Relaxed structures from a DFT study of EtNH2 adsorbed on bare C54-TiSi2(001)

They can include metastable forms and reference structures, such as a clean host or a free molecule. Learned potentials proposed many of the starting structures, and made any amorphous part.

A slab (64 Si and 32 Ti atoms), relaxed in optB88-vdW with the first 48 atoms held:
96
Lattice="12.6778 0 0 -1.7814 12.6219 0 0 0 27.2808" pbc="T T F"
Si 5.014 0.257 5.052
Ti 2.265 0.789 5.052
Si 12.195 1.321 5.052
Si 9.545 1.835 5.052
Ti 6.797 2.366 5.052
Si 4.05 2.899 5.052
Si 1.398 3.412 5.052
Ti 11.329 3.945 5.052
Si 8.581 4.476 5.052
Si 5.93 4.99 5.052
Ti 3.183 5.522 5.052
Si 0.434 6.054 5.052
Si 10.462 6.568 5.052
Ti 7.714 7.1 5.052
Si 4.966 7.632 5.052
Si 2.316 8.146 5.052
Ti -0.433 8.677 5.052
Si 9.498 9.21 5.052
Si 6.847 9.723 5.052
Ti 4.099 10.256 5.052
Si 1.351 10.787 5.052
Si -1.299 11.3 5.052
Ti 8.631 11.833 5.052
Si 5.883 12.365 5.052
Ti 0 0 7.201
Si 9.93 0.532 7.201
Si 7.279 1.046 7.201
Ti 4.532 1.578 7.201
Si 1.783 2.11 7.201
Si 11.811 2.623 7.201
Ti 9.063 3.156 7.201
Si 6.315 3.688 7.201
Si 3.665 4.201 7.201
Ti 0.916 4.733 7.201
Si 10.847 5.265 7.201
Si 8.196 5.779 7.201
Ti 5.448 6.311 7.201
Si 2.701 6.843 7.201
Si 0.049 7.357 7.201
Ti 9.98 7.889 7.201
Si 7.231 8.421 7.201
Si 4.581 8.934 7.201
Ti 1.834 9.466 7.201
Si -0.914 9.999 7.201
Si 9.113 10.512 7.201
Ti 6.364 11.045 7.201
Si 3.617 11.576 7.201
Si 0.966 12.089 7.201
Si 0.952 1.014 9.345
Ti 2.744 3.146 9.316
Si -0.021 3.71 9.344
Si 6.367 7.368 9.332
Si 1.015 8.355 9.333
Si 10.801 8.977 9.328
Ti 8.162 9.468 9.338
Si 9.966 11.596 9.338
Si 3.604 0.563 9.38
Ti 10.87 1.59 9.408
Si 8.168 2.067 9.351
Si 5.494 2.583 9.37
Si 9.998 4.222 9.376
Ti 7.277 4.714 9.437
Si 4.546 5.244 9.353
Si 1.879 5.698 9.381
Si 9.051 6.91 9.441
Ti 3.636 7.887 9.45
Si 5.399 10.04 9.351
Si 2.735 10.53 9.398
Ti 0.042 11.033 9.408
Si 7.297 12.027 9.354
Ti 4.55 12.619 9.353
Ti -0.887 6.323 9.471
Si -0.361 8.85 11.233
Ti 8.72 0.689 11.446
Ti 0.481 2.335 11.44
Ti 5.726 8.667 11.43
Si 11.487 0.194 11.476
Si 5.902 1.305 11.546
Si 3.183 1.961 11.541
Si 7.787 3.12 11.523
Si 10.37 3.064 11.525
Ti 5.088 3.917 11.47
Ti 9.396 5.52 11.503
Si 6.763 6.294 11.481
Si 4.226 6.37 11.5
Ti 1.472 7.012 11.507
Si 2.792 9.376 11.53
Ti 10.251 10.3 11.478
Si 5.035 11.259 11.498
Ti 2.358 11.958 11.522
Si -0.445 12.455 11.481
Si 2.387 4.351 11.578
Si -0.138 4.805 11.555
Si 7.521 10.588 11.581
Si 8.492 8.291 11.676
Si 11.532 6.799 12.244
